Relaxed structures from a DFT study of Na on Al's site in ScAl7N8 (Cm)

They can include metastable forms and reference structures, such as a clean host or a free molecule. Learned potentials proposed many of the starting structures, and made any amorphous part.

A periodic cell (Al27N32NaSc4, atomic moments summing to 1.4 μB), relaxed in r2SCAN:
64
Lattice="-5.0116 6.3218 5.4805 5.0116 6.3218 -5.4805 -5.0257 6.3218 -5.484" pbc="T T T"
Al 0.024 11.047 -8.172
N -0.641 9.468 -7.398
Al -2.523 9.481 -7.321
Al -2.448 12.642 -7.303
N -0.543 12.642 -7.289
Al -2.523 15.804 -7.32
N 2.368 6.32 -5.479
Sc -0.009 9.447 -5.464
Al -4.977 9.47 -5.466
N -3.05 9.49 -5.471
N 2.061 9.453 -5.472
Sc -5.025 12.641 -5.452
N -2.957 12.642 -5.476
Al -4.976 15.814 -5.466
N -3.05 15.794 -5.47
Al -2.461 11.07 -4.55
Al -2.46 14.214 -4.55
Al -2.562 7.879 -4.515
Al 2.614 7.909 -4.525
N -5.628 10.945 -4.526
N -0.587 11.142 -4.518
N -5.627 14.339 -4.527
N -5.542 8.033 -4.447
N -5.542 17.25 -4.447
N -0.719 7.932 -4.34
Al -4.972 10.968 -2.805
Al 0.03 11.06 -2.762
Al -4.972 14.316 -2.805
N -3.103 4.728 -2.677
Al 0.036 4.754 -2.674
N 1.944 4.757 -2.72
Al -4.988 7.916 -2.691
N -3.103 7.912 -2.676
Al 0.037 7.887 -2.672
N 1.944 7.884 -2.721
N -3.076 11.051 -2.73
N -3.076 14.234 -2.73
N -5.688 12.642 -2.233
N -0.56 12.642 -2.015
N -0.617 6.321 -1.893
N -5.653 9.495 -1.917
Al -7.588 12.642 -1.861
Al -2.43 12.642 -1.857
N -0.526 3.139 -1.802
Al -2.438 3.157 -1.813
Al -2.508 6.32 -1.818
Al -2.438 9.484 -1.813
N -0.526 9.501 -1.802
Na -4.921 12.643 -0.119
Al -4.983 6.32 0.029
N -3.033 6.321 0.034
Sc -5.021 9.517 0.019
N -2.95 9.509 0.007
N -8.017 12.642 -0.023
Sc -0.158 12.642 -0.006
Al -2.482 4.709 0.935
Al -2.482 7.932 0.936
N -5.598 7.819 0.963
Al -7.57 11.083 0.965
Al -2.398 11.053 0.955
N -5.729 11.03 1.14
N -3.093 4.724 2.736
Al -4.981 7.902 2.719
N -3.093 7.916 2.737

A periodic cell (Al27N32NaSc4, charge +2), relaxed in r2SCAN:
64
Lattice="-5.0116 6.3218 5.4805 5.0116 6.3218 -5.4805 -5.0257 6.3218 -5.484" pbc="T T T"
Al 0.055 11.058 -8.153
Al -2.488 9.471 -7.355
N -0.589 9.49 -7.348
Al -2.418 12.644 -7.291
N -0.52 12.645 -7.304
N -2.96 9.447 -5.483
N 1.962 9.4 -5.491
Al -4.95 9.465 -5.499
N -2.922 12.644 -5.474
Al -4.951 15.822 -5.5
N -2.963 15.841 -5.485
Sc -0.129 9.308 -5.402
Sc -5.005 12.644 -5.193
Al -2.832 7.791 -4.584
Al -2.438 11.066 -4.562
N -0.549 11.077 -4.588
Al -2.438 14.224 -4.562
Al 2.672 7.92 -4.535
N -5.454 8.015 -4.459
N -5.655 10.843 -4.55
N -5.656 14.445 -4.55
N -5.452 17.273 -4.46
N -0.888 5.664 -4.115
N -0.89 6.976 -4.111
Al -5.014 11.007 -2.81
N -3.085 11.044 -2.774
Al 0.067 11.055 -2.809
N -3.086 14.244 -2.774
Al -5.015 14.282 -2.811
N -3.025 4.759 -2.699
N 1.948 4.767 -2.743
Al -4.957 7.909 -2.672
N -3.026 7.885 -2.698
N 1.949 7.877 -2.743
Al 0.08 4.841 -2.481
Al 0.081 7.801 -2.479
N -5.661 12.644 -2.25
N -0.577 12.645 -2.145
Al -7.498 12.644 -1.957
Al -2.423 12.643 -1.955
N -0.532 3.165 -1.868
Al -7.499 9.495 -1.874
N -5.599 9.477 -1.868
N -0.532 9.479 -1.87
Al -2.469 3.132 -1.829
Al -2.468 9.512 -1.83
Al -2.471 6.322 -1.73
N -0.576 6.321 -1.623
Na -4.647 12.669 -0.37
N -8.143 12.644 -0.161
Sc -0.226 12.644 -0.116
Al -4.973 6.325 0.008
N -3.046 9.566 -0.011
N -2.512 12.644 -0.034
N -3.053 6.322 0.057
Sc -5.136 9.669 0.078
Al -2.501 4.678 0.912
N -5.56 7.896 0.892
Al -2.501 7.966 0.911
Al -2.34 11.047 0.945
Al -7.845 11.173 0.895
N -3.079 4.697 2.708
Al -4.945 7.913 2.671
N -3.08 7.947 2.708

A periodic cell (Al27N32NaSc4, charge +2, atomic moments summing to 1.3 μB), relaxed in r2SCAN:
64
Lattice="-5.0116 6.3218 5.4805 5.0116 6.3218 -5.4805 -5.0257 6.3218 -5.484" pbc="T T T"
Al 0.037 11.048 -8.114
Al -2.491 9.461 -7.34
N -0.601 9.468 -7.331
Al -2.425 12.645 -7.275
N -0.538 12.646 -7.284
N 1.969 9.39 -5.479
Al -4.97 9.474 -5.508
N -2.984 9.451 -5.475
N -2.948 12.646 -5.465
Al -4.968 15.819 -5.505
N -2.983 15.841 -5.475
Sc -0.122 9.262 -5.387
Sc -5.038 12.646 -5.221
N -5.664 10.844 -4.562
Al -2.445 11.066 -4.556
N -0.557 11.06 -4.592
Al -2.445 14.226 -4.556
N -5.662 14.448 -4.562
Al -2.959 7.826 -4.533
Al 2.689 7.915 -4.528
N -5.415 8.016 -4.448
N -5.421 17.275 -4.447
N -0.704 5.651 -4.246
N -0.708 6.931 -4.24
Al -5.03 11.014 -2.823
Al 0.064 11.049 -2.822
N -3.09 11.055 -2.763
N -3.09 14.238 -2.763
Al -5.029 14.278 -2.822
N -3.067 4.752 -2.668
N 1.955 4.766 -2.73
N -3.066 7.897 -2.668
N 1.955 7.882 -2.732
Al -4.975 7.923 -2.63
Al 0.094 4.827 -2.48
Al 0.097 7.818 -2.472
N -5.682 12.646 -2.298
N -0.551 12.645 -2.146
Al -2.387 12.646 -1.962
N -0.544 3.171 -1.878
Al -7.503 9.51 -1.859
N -5.613 9.503 -1.851
N -0.543 9.475 -1.88
Al -7.492 12.647 -1.943
Al -2.486 3.136 -1.823
Al -2.486 9.513 -1.823
Al -2.489 6.324 -1.747
N -0.591 6.323 -1.68
Na -4.554 12.631 -0.499
N -8.106 12.646 -0.109
Sc -0.223 12.643 -0.118
Al -4.974 6.324 0.021
N -3.043 9.58 0
N -2.463 12.646 -0.03
N -3.048 6.324 0.059
Sc -5.134 9.706 0.095
Al -2.51 4.676 0.918
N -5.57 7.907 0.891
Al -2.509 7.973 0.918
Al -7.945 11.145 0.948
Al -2.325 11.055 0.954
N -3.088 4.703 2.717
Al -4.947 7.919 2.66
N -3.088 7.946 2.717

A periodic cell (Al27N32NaSc4, charge +4), relaxed in r2SCAN:
64
Lattice="-5.0116 6.3218 5.4805 5.0116 6.3218 -5.4805 -5.0257 6.3218 -5.484" pbc="T T T"
Al 0.12 11.141 -8.211
N -0.769 9.575 -7.53
Al -2.433 12.612 -7.338
N -0.532 12.669 -7.328
Al -2.673 9.464 -7.168
Sc -0.076 9.439 -5.561
Sc 4.94 6.349 -5.489
N -3.092 6.353 -5.491
N 2.019 9.533 -5.518
Al -0.03 12.635 -5.483
Sc -5.041 12.72 -5.46
N -2.96 12.657 -5.485
Al -4.911 15.816 -5.546
N -3.005 15.842 -5.482
N -0.174 6.404 -5.391
N -3.088 9.473 -5.386
Al -5.013 9.567 -5.446
N -0.655 7.605 -4.68
Al -2.5 11.057 -4.563
Al -2.459 14.265 -4.62
Al -2.571 7.851 -4.531
N -5.604 8.052 -4.488
N -0.616 11.109 -4.522
N -5.504 17.286 -4.518
N -5.631 11.05 -4.441
N -5.73 14.425 -4.447
Al 2.68 8.363 -4.314
N -3.023 4.749 -2.752
Al 0.053 4.832 -2.771
Al 0.014 7.846 -2.796
Al 0.042 11.055 -2.772
N -3.128 14.295 -2.775
N 1.952 4.693 -2.737
Al -4.953 7.939 -2.697
N -3.057 7.928 -2.713
N 1.918 7.892 -2.737
Al -5.017 11.074 -2.65
N -3.108 11.063 -2.694
Al -5.038 14.273 -2.68
Al -2.388 12.691 -2.348
N -0.632 12.658 -1.975
Al -2.417 3.201 -1.856
N -0.508 3.213 -1.863
Al -2.487 6.331 -1.857
N -0.602 6.338 -1.932
N -5.639 9.488 -1.912
N -0.509 9.458 -1.886
Al -7.518 9.524 -1.813
Al -2.423 9.474 -1.784
Al -7.532 12.662 -1.777
N -5.606 12.703 -1.545
N -3.093 6.271 -0.042
Sc -5.029 9.563 0.019
N -2.942 9.447 0.059
Na -3.16 11.873 0.415
N -5.613 11.464 0.788
Al -2.496 4.797 0.935
Al -2.601 7.767 0.881
Al -7.547 11.158 0.896
N -5.6 7.837 0.975
Al -1.882 9.997 1.565
Al -4.974 7.93 2.726
N -3.076 7.911 2.747
N -3.069 4.773 2.751

A periodic cell (Al27N32NaSc4, charge -1, atomic moments summing to 0.7 μB), relaxed in r2SCAN:
64
Lattice="-5.0116 6.3218 5.4805 5.0116 6.3218 -5.4805 -5.0257 6.3218 -5.484" pbc="T T T"
Al 0.028 11.044 -8.186
N -0.637 9.47 -7.425
Al -2.516 9.475 -7.334
Al -2.451 12.645 -7.307
N -0.543 12.645 -7.3
N 2.394 6.323 -5.482
Sc -0.024 9.432 -5.487
Al -4.97 9.464 -5.471
N -3.038 9.49 -5.484
N 2.052 9.456 -5.475
N -2.962 12.644 -5.485
Al -4.97 15.826 -5.471
N -3.038 15.799 -5.485
Sc -5.04 12.644 -5.421
N -5.619 10.92 -4.551
Al -2.465 11.073 -4.554
Al -2.466 14.216 -4.553
N -5.618 14.369 -4.552
Al -2.553 7.875 -4.523
Al 2.617 7.914 -4.533
N -5.538 8.024 -4.459
N -0.586 11.14 -4.535
N -5.538 17.266 -4.459
N -0.717 7.944 -4.325
Al -5.008 11.05 -2.793
Al 0.033 11.073 -2.774
Al -5.009 14.24 -2.792
N -3.097 4.734 -2.677
Al 0.032 4.752 -2.664
N 1.944 4.758 -2.726
Al -4.983 7.923 -2.706
N -3.096 7.912 -2.677
Al 0.033 7.894 -2.665
N 1.944 7.888 -2.726
N -3.081 11.046 -2.746
N -3.081 14.243 -2.746
N -5.641 12.645 -2.148
N -0.587 12.644 -2.032
N -0.616 6.323 -1.882
Al -7.527 9.493 -1.855
N -5.647 9.497 -1.944
Al -7.473 12.645 -1.873
Al -2.464 12.645 -1.871
Al -2.447 3.15 -1.818
N -0.531 3.128 -1.808
Al -2.505 6.323 -1.815
Al -2.445 9.496 -1.819
N -0.529 9.517 -1.808
Na -4.895 12.644 -0.065
Al -4.985 6.322 0.02
N -3.036 6.323 0.032
Sc -5.035 9.536 -0.006
N -2.96 9.512 0.004
N -8.013 12.645 -0.03
Sc -0.144 12.645 -0.029
Al -2.466 4.71 0.935
N -5.597 7.827 0.945
Al -2.466 7.936 0.936
Al -2.395 11.053 0.947
Al -7.565 11.092 0.958
N -5.729 11.02 1.156
N -3.095 4.728 2.73
Al -4.979 7.893 2.707
N -3.095 7.917 2.73

A periodic cell (Al27N32NaSc4, charge +1, atomic moments summing to 0.7 μB), relaxed in r2SCAN:
64
Lattice="-5.0116 6.3218 5.4805 5.0116 6.3218 -5.4805 -5.0257 6.3218 -5.484" pbc="T T T"
Al 0.044 11.048 -8.146
Al -2.489 9.472 -7.342
N -0.592 9.472 -7.331
Al -2.429 12.644 -7.285
N -0.532 12.644 -7.292
Al -4.941 9.45 -5.499
N -2.955 9.431 -5.467
N 1.952 9.398 -5.485
N -2.93 12.645 -5.462
Al -4.941 15.839 -5.5
N -2.956 15.858 -5.467
Sc -0.131 9.254 -5.384
Sc -5.018 12.645 -5.231
N -5.651 10.842 -4.561
Al -2.438 11.058 -4.558
N -0.55 11.06 -4.588
Al -2.438 14.231 -4.558
N -5.651 14.448 -4.561
Al -2.711 7.764 -4.548
Al 2.656 7.915 -4.527
N -5.488 8.021 -4.447
N -5.488 17.268 -4.447
N -0.817 5.609 -4.196
N -0.817 7.037 -4.196
Al -5.021 11.006 -2.818
N -3.089 11.047 -2.767
Al 0.059 11.048 -2.81
N -3.089 14.242 -2.767
Al -5.02 14.283 -2.818
N -3.062 4.751 -2.68
N 1.948 4.765 -2.728
Al -4.967 7.92 -2.665
N -3.062 7.894 -2.68
N 1.948 7.881 -2.728
Al 0.057 4.855 -2.552
Al 0.057 7.79 -2.552
N -5.673 12.645 -2.273
N -0.565 12.645 -2.132
Al -2.412 12.645 -1.95
N -0.538 3.171 -1.874
Al -7.501 9.496 -1.862
N -5.604 9.495 -1.851
N -0.539 9.474 -1.874
Al -7.504 12.645 -1.942
Al -2.478 3.14 -1.822
Al -2.482 6.323 -1.75
Al -2.478 9.505 -1.822
N -0.591 6.323 -1.654
Na -4.64 12.645 -0.405
N -8.147 12.644 -0.144
Sc -0.223 12.644 -0.084
Al -4.979 6.323 0.021
N -3.06 9.57 -0.005
N -2.518 12.644 -0.039
N -3.049 6.323 0.062
Sc -5.143 9.714 0.097
Al -2.501 4.672 0.912
N -5.562 7.908 0.893
Al -2.501 7.974 0.912
Al -7.723 11.203 0.932
Al -2.355 11.053 0.953
N -3.084 4.698 2.712
Al -4.953 7.919 2.671
N -3.084 7.948 2.712

A periodic cell (Al27N32NaSc4, charge +3, atomic moments summing to 2 μB), relaxed in r2SCAN:
64
Lattice="-5.0116 6.3218 5.4805 5.0116 6.3218 -5.4805 -5.0257 6.3218 -5.484" pbc="T T T"
Al 0.035 11.043 -8.083
Al -2.496 9.467 -7.326
N -0.602 9.451 -7.307
Al -2.422 12.644 -7.278
N -0.539 12.645 -7.279
N 1.977 9.389 -5.472
Al -4.974 9.509 -5.515
N -3.009 9.477 -5.475
N -2.939 12.645 -5.463
Al -4.973 15.782 -5.514
N -3.008 15.814 -5.475
Sc -0.121 9.255 -5.353
Sc -5.02 12.645 -5.303
Al -2.442 11.069 -4.556
N -0.555 11.06 -4.575
Al -2.441 14.221 -4.556
Al -3.057 7.852 -4.527
Al 2.695 7.922 -4.518
N -5.683 10.894 -4.542
N -5.682 14.395 -4.542
N -5.378 8.04 -4.442
N -5.38 17.25 -4.441
N -0.623 5.67 -4.29
N -0.624 6.962 -4.289
Al -4.993 10.947 -2.843
Al 0.065 11.039 -2.809
Al -4.993 14.342 -2.842
N -3.071 4.743 -2.66
N 1.972 4.76 -2.731
N -3.071 7.904 -2.66
N 1.972 7.885 -2.731
N -3.089 11.064 -2.746
N -3.089 14.226 -2.746
Al -4.977 7.925 -2.602
Al 0.1 4.836 -2.525
Al 0.1 7.808 -2.524
N -5.726 12.645 -2.343
N -0.523 12.644 -2.137
Al -2.35 12.645 -1.96
N -0.538 3.185 -1.877
N -0.537 9.46 -1.877
Al -7.608 12.645 -1.911
Al -2.477 3.144 -1.813
Al -2.495 6.323 -1.765
Al -7.507 9.501 -1.846
N -5.613 9.517 -1.828
Al -2.477 9.503 -1.813
N -0.598 6.323 -1.723
Na -4.526 12.641 -0.582
N -8.102 12.646 -0.086
Sc -0.242 12.644 -0.105
Al -4.98 6.323 0.028
N -3.035 9.579 0.009
N -2.444 12.645 -0.024
N -3.056 6.323 0.05
Sc -5.133 9.712 0.127
Al -2.539 4.685 0.912
N -5.567 7.907 0.905
Al -2.538 7.961 0.912
Al -2.317 11.046 0.963
Al -8.06 11.118 0.954
N -3.081 4.701 2.723
Al -4.947 7.928 2.672
N -3.081 7.945 2.723

A periodic cell (Al27N32NaSc4, charge -2), relaxed in r2SCAN:
64
Lattice="-5.0116 6.3218 5.4805 5.0116 6.3218 -5.4805 -5.0257 6.3218 -5.484" pbc="T T T"
Al 0.009 11.02 -8.195
N -0.645 9.427 -7.453
Al -2.515 9.483 -7.344
Al -2.437 12.618 -7.288
N -0.609 12.383 -7.145
Sc -5.011 6.333 -5.481
N -2.917 6.336 -5.494
Al -4.991 9.479 -5.493
N -3.022 9.495 -5.483
Sc -0.041 9.523 -5.514
N 2.018 9.519 -5.501
N -2.991 12.647 -5.455
Al 0.014 12.603 -5.43
Al -5 15.816 -5.435
N -3.07 15.804 -5.433
Al 2.527 7.924 -4.566
N -0.526 7.828 -4.535
Al -2.427 7.898 -4.531
N -5.605 10.96 -4.497
Al -2.477 11.083 -4.525
Al -2.472 14.209 -4.539
N -5.615 14.314 -4.503
N -5.616 17.296 -4.478
N -0.608 11.137 -4.428
Al 0.035 4.766 -2.754
Al -4.978 14.235 -2.754
N -3.079 4.732 -2.735
N 1.923 4.743 -2.741
Na -5.017 7.9 -2.714
N -2.808 7.926 -2.732
Al -0.006 7.89 -2.736
N 1.941 7.887 -2.719
Al -4.998 11.059 -2.72
N -3.085 11.058 -2.717
Al 0.029 11.087 -2.705
N -3.071 14.243 -2.722
N -0.526 3.187 -1.867
Al -2.493 6.337 -1.854
N -0.591 6.3 -1.928
N -0.632 12.645 -1.936
N -5.539 12.682 -1.853
Al -2.437 3.175 -1.829
Al -7.548 9.505 -1.825
Al -2.411 9.479 -1.832
N -0.483 9.507 -1.791
N -5.746 9.711 -1.793
Al -7.448 12.647 -1.839
Al -2.506 12.646 -1.832
N -3.02 6.322 0.021
Sc -0.017 6.314 0.004
Sc -5.018 9.489 -0.002
N -2.927 9.486 -0.006
Al -4.995 12.64 -0.002
N -3.063 12.624 0.004
N -0.674 1.674 0.727
Al -2.465 4.723 0.948
Al -2.469 7.92 0.937
Al -7.474 11.084 0.935
Al -2.463 11.055 0.94
N -5.609 7.791 0.989
N -5.604 11.175 0.989
N -3.096 4.779 2.745
Al -5.002 7.884 2.748
N -3.091 7.889 2.749

A periodic cell (Al27N32NaSc4), relaxed in r2SCAN:
64
Lattice="-5.0116 6.3218 5.4805 5.0116 6.3218 -5.4805 -5.0257 6.3218 -5.484" pbc="T T T"
Al 0.004 10.95 -8.185
N -0.642 9.365 -7.447
Al -2.659 15.751 -7.438
Al -2.511 9.451 -7.339
Al -2.469 12.568 -7.286
N -0.659 12.25 -7.087
N -3.037 6.355 -5.452
N -3.033 9.498 -5.457
N 2.012 9.533 -5.483
Sc -0.054 9.564 -5.509
N -2.957 15.811 -5.515
N 2.057 6.359 -5.437
Al -4.983 9.615 -5.424
Al -0.005 12.578 -5.399
N -2.951 12.654 -5.435
Al -4.947 15.861 -5.443
Sc -5.134 6.525 -5.292
N -0.499 7.806 -4.61
Al -2.379 7.902 -4.559
N -5.613 11.127 -4.587
Al -2.463 11.097 -4.502
Al -2.443 14.214 -4.536
N -5.622 14.377 -4.515
N -5.586 17.359 -4.502
Al 2.392 8 -4.434
N -0.607 11.161 -4.348
N -5.767 8.423 -4.083
Al -4.993 11.057 -2.864
Al 0.055 4.671 -2.788
N 1.931 4.686 -2.759
Al -0.184 7.855 -2.753
Al -4.993 14.178 -2.76
N -3.072 4.703 -2.748
N 1.781 7.817 -2.681
N -2.542 7.906 -2.723
N -3.095 11.049 -2.697
N -3.073 14.217 -2.73
Al 0.042 11.125 -2.634
Na -4.63 7.548 -2.489
N -5.803 9.337 -2.521
N -0.56 6.188 -1.97
Al -2.456 3.144 -1.813
N -0.535 3.117 -1.778
Al -2.397 6.257 -1.839
Al -2.355 9.5 -1.819
N -0.455 9.536 -1.759
Al -7.49 12.635 -1.808
N -5.55 12.558 -1.831
Al -2.483 12.651 -1.822
N -0.594 12.693 -1.805
Sc -5.124 9.433 -0.239
Sc 0.042 6.427 -0.066
N -3.052 6.346 -0.011
N -3.036 9.492 -0.042
Al -4.927 12.615 -0.005
Al -2.475 4.782 0.927
Al -2.492 7.937 0.917
Al -2.473 11.028 0.931
Al -7.479 11.093 0.922
N -5.573 11.077 0.896
N -5.563 7.855 0.967
N -3.087 4.783 2.747
N -3.074 7.867 2.746
Al -4.968 7.886 2.76

A periodic cell (Al27N32NaSc4, atomic moments summing to 1.4 μB), relaxed in r2SCAN:
64
Lattice="-5.0116 6.3218 5.4805 5.0116 6.3218 -5.4805 -5.0257 6.3218 -5.484" pbc="T T T"
Al 0.021 10.984 -8.217
N -0.657 9.43 -7.436
Al -2.533 9.482 -7.342
Al -2.459 12.611 -7.289
Al -2.583 15.825 -7.32
N -0.599 12.353 -7.126
Al 0.021 6.326 -5.47
Al -4.993 9.494 -5.508
N -3.031 9.499 -5.48
Sc -0.039 9.516 -5.502
N 2.019 9.51 -5.496
N -2.985 12.65 -5.467
N -3.054 15.806 -5.453
Al -4.994 15.811 -5.434
N -5.666 8.014 -4.719
Al -2.439 7.897 -4.6
Al 2.546 7.924 -4.578
N -0.556 7.824 -4.506
N -5.607 10.975 -4.516
Al -2.481 11.087 -4.534
Al -2.476 14.21 -4.537
N -5.612 14.318 -4.497
N -5.617 17.293 -4.484
N -0.613 11.139 -4.433
Al 0.023 4.765 -2.76
Al -4.976 11.106 -2.773
N -3.085 4.723 -2.736
N 1.916 4.749 -2.735
Na -5.009 7.873 -2.681
N -2.767 7.916 -2.722
Al 0.053 7.89 -2.742
N 1.981 7.88 -2.728
N -3.08 11.052 -2.72
Al 0.029 11.091 -2.711
Al -4.981 14.231 -2.749
N -3.08 14.238 -2.727
N -0.613 6.327 -1.952
N -0.533 3.194 -1.869
N -0.635 12.646 -1.942
Al -2.441 3.159 -1.826
Al -2.493 6.268 -1.813
Al -2.382 9.536 -1.796
N -0.477 9.488 -1.805
N -5.75 9.732 -1.838
Al -7.467 12.653 -1.838
N -5.553 12.667 -1.834
Al -2.507 12.654 -1.833
Sc -0.002 0.013 -0.002
N -3.029 6.326 0.026
Sc -0.016 6.332 -0.007
Sc -5.009 9.485 0.03
N -2.937 9.485 -0.001
N -7.949 12.648 -0.011
N -3.058 12.633 0.006
Al -4.984 6.281 0.093
Al -2.468 4.72 0.944
Al -7.483 11.081 0.935
Al -2.468 11.064 0.945
N -5.608 7.8 0.985
Al -2.465 7.92 0.952
N -5.607 11.168 0.976
N -3.092 4.777 2.746
Al -5.003 7.89 2.753
N -3.096 7.892 2.75

A periodic cell (Al27N32NaSc4, charge +2), relaxed in r2SCAN:
64
Lattice="-5.0116 6.3218 5.4805 5.0116 6.3218 -5.4805 -5.0257 6.3218 -5.484" pbc="T T T"
Al 0.01 10.978 -8.179
N -0.627 9.396 -7.418
Al -2.879 15.704 -7.365
Al -2.496 9.436 -7.339
Al -2.468 12.548 -7.27
N -0.64 12.343 -7.136
N -3.037 9.473 -5.451
Sc 0.014 9.574 -5.513
Al -4.939 9.723 -5.506
N -2.957 15.795 -5.477
N 2.057 6.316 -5.439
N -3.029 6.35 -5.448
N 2.124 9.481 -5.429
N -2.928 12.634 -5.419
Al 0 12.6 -5.421
Al -4.95 15.86 -5.404
N -0.431 7.807 -4.616
Al -2.34 7.897 -4.577
N -5.581 11.19 -4.613
Al -2.447 11.077 -4.506
Al -2.438 14.192 -4.511
N -5.633 14.394 -4.487
N -5.579 17.372 -4.505
Al 2.175 7.891 -4.41
N -0.587 11.153 -4.38
N -5.966 8.692 -3.949
Al -4.937 11.164 -2.915
Al 0.064 4.669 -2.777
N -5.956 9.349 -2.81
N -3.077 4.68 -2.722
N 1.941 4.672 -2.747
Al -0.235 7.82 -2.737
N -2.512 7.904 -2.734
N -3.079 11.023 -2.686
Al 0.054 11.107 -2.669
Al -4.989 14.2 -2.742
N -3.066 14.204 -2.709
Na -4.611 7.606 -2.586
N 1.731 7.757 -2.632
N -0.582 6.163 -1.955
Al -2.426 3.124 -1.818
N -0.519 3.101 -1.783
Al -2.416 6.239 -1.825
Al -2.328 9.49 -1.804
N -0.403 9.523 -1.753
Al -7.472 12.626 -1.801
N -5.543 12.558 -1.825
Al -2.483 12.635 -1.823
N -0.582 12.658 -1.833
Sc -5.133 9.445 -0.179
Sc 0.072 6.493 -0.088
N -3.06 6.335 -0.008
N -3.039 9.484 -0.043
Al -4.929 12.584 -0.016
Sc -0.111 0.173 0.118
Al -2.443 4.81 0.925
Al -2.495 7.923 0.924
Al -2.466 11.005 0.948
N -5.578 11.074 0.917
N -5.556 7.857 0.982
Al -7.489 11.089 0.951
N -3.038 4.741 2.749
N -3.058 7.846 2.755
Al -4.941 7.876 2.756

A periodic cell (Al27N32NaSc4, charge +4), relaxed in r2SCAN:
64
Lattice="-5.0116 6.3218 5.4805 5.0116 6.3218 -5.4805 -5.0257 6.3218 -5.484" pbc="T T T"
Al -0.014 11.123 -8.186
N -0.627 9.497 -7.491
Al -2.484 9.49 -7.414
Al -2.489 12.597 -7.252
N -0.607 12.622 -7.22
Al -3.414 15.795 -7.233
Al -4.769 9.624 -5.508
N -2.824 9.558 -5.516
Sc -0.172 9.619 -5.547
Sc -4.955 6.411 -5.359
N 1.966 9.436 -5.429
N -3.066 12.65 -5.427
N -3.104 15.769 -5.419
Al -5.068 15.824 -5.262
Al -2.395 7.851 -4.686
N -0.423 7.781 -4.551
Al 1.656 7.842 -4.561
Al -2.409 11.157 -4.531
Al -2.501 14.197 -4.501
N -5.652 14.284 -4.465
N -5.649 17.384 -4.484
N -5.616 10.861 -4.405
N -0.579 11.253 -4.433
N -4.477 8.156 -4.21
N -4.119 8.398 -2.99
Na -6.231 8.55 -2.975
Al -4.768 11.366 -2.895
Al 0.003 4.697 -2.757
N -3.112 4.707 -2.723
N 1.888 4.75 -2.723
Al -0.144 7.788 -2.695
N 1.768 7.844 -2.673
N -2.833 7.991 -2.73
N -2.979 11.075 -2.68
Al -0.006 11.23 -2.717
N -3.074 14.229 -2.689
Al -4.973 14.266 -2.726
N -0.723 6.244 -1.961
Al -7.476 12.603 -1.857
N -5.561 12.616 -1.851
Al -2.47 3.144 -1.766
Al -2.57 6.22 -1.786
N -0.395 9.505 -1.762
Al -2.463 12.71 -1.759
N -0.591 12.717 -1.799
N -0.525 3.15 -1.723
Al -2.306 9.593 -1.711
Sc -5.064 9.374 -0.157
N -3.018 6.286 0.048
Sc -0.114 6.31 -0.018
Al -4.981 6.356 0.015
N -2.989 9.47 0.006
Al -5.083 12.492 -0.032
N -7.874 12.566 -0.026
N -3.123 12.587 0.012
N -5.601 10.99 0.935
Al -2.521 4.663 0.982
N -5.596 7.863 1.002
Al -2.508 7.892 0.971
Al -7.489 11.008 0.962
Al -2.52 11.063 0.97
N -3.107 4.714 2.783
Al -4.976 7.922 2.779
N -3.083 7.869 2.776

A periodic cell (Al27N32NaSc4, charge -1, atomic moments summing to 0.7 μB), relaxed in r2SCAN:
64
Lattice="-5.0116 6.3218 5.4805 5.0116 6.3218 -5.4805 -5.0257 6.3218 -5.484" pbc="T T T"
Al 0.009 11.001 -8.204
N -0.652 9.429 -7.448
Al -2.523 9.485 -7.345
Al -2.426 12.618 -7.288
N -0.583 12.372 -7.141
Al 0.012 6.324 -5.478
Al -4.996 9.491 -5.502
N -3.03 9.498 -5.483
Sc -0.038 9.521 -5.514
N 2.022 9.509 -5.496
N -2.991 12.648 -5.466
Al 0.015 12.603 -5.414
Al -5.001 15.809 -5.436
N -3.071 15.804 -5.444
N -5.671 7.997 -4.759
Al -2.441 7.896 -4.595
Al 2.551 7.921 -4.572
N -0.555 7.829 -4.506
N -5.606 10.968 -4.499
Al -2.479 11.087 -4.533
Al -2.475 14.21 -4.543
N -5.617 14.313 -4.5
N -5.622 17.289 -4.481
N -0.61 11.133 -4.436
Al 0.025 4.773 -2.754
Al -4.981 14.236 -2.75
N -3.084 4.72 -2.739
N 1.918 4.755 -2.731
Na -5.024 7.896 -2.71
N -2.77 7.914 -2.727
Al 0.056 7.892 -2.738
N 1.979 7.887 -2.721
Al -4.998 11.078 -2.724
N -3.084 11.057 -2.724
Al 0.027 11.085 -2.714
N -3.075 14.241 -2.728
N -0.531 3.195 -1.87
N -0.618 6.329 -1.942
N -0.638 12.64 -1.946
Al -2.441 3.164 -1.828
Al -2.509 6.275 -1.818
Al -7.53 9.509 -1.823
Al -2.406 9.531 -1.799
N -0.494 9.488 -1.805
N -5.724 9.72 -1.797
Al -7.451 12.646 -1.842
N -5.543 12.689 -1.845
Al -2.511 12.652 -1.835
N -3.026 6.319 0.032
Sc -0.019 6.322 0.003
Sc -5.023 9.495 0.008
N -2.932 9.485 0.003
N -7.94 12.649 -0.017
N -3.065 12.634 0.006
Al -2.471 7.919 0.95
Al -7.478 11.078 0.93
Al -2.47 11.063 0.946
Al -2.466 4.716 0.955
N -5.612 7.792 0.987
N -5.609 11.184 0.992
Al -5.006 7.887 2.748
N -3.097 4.771 2.752
N -3.096 7.891 2.754
Sc -5.006 6.322 5.472
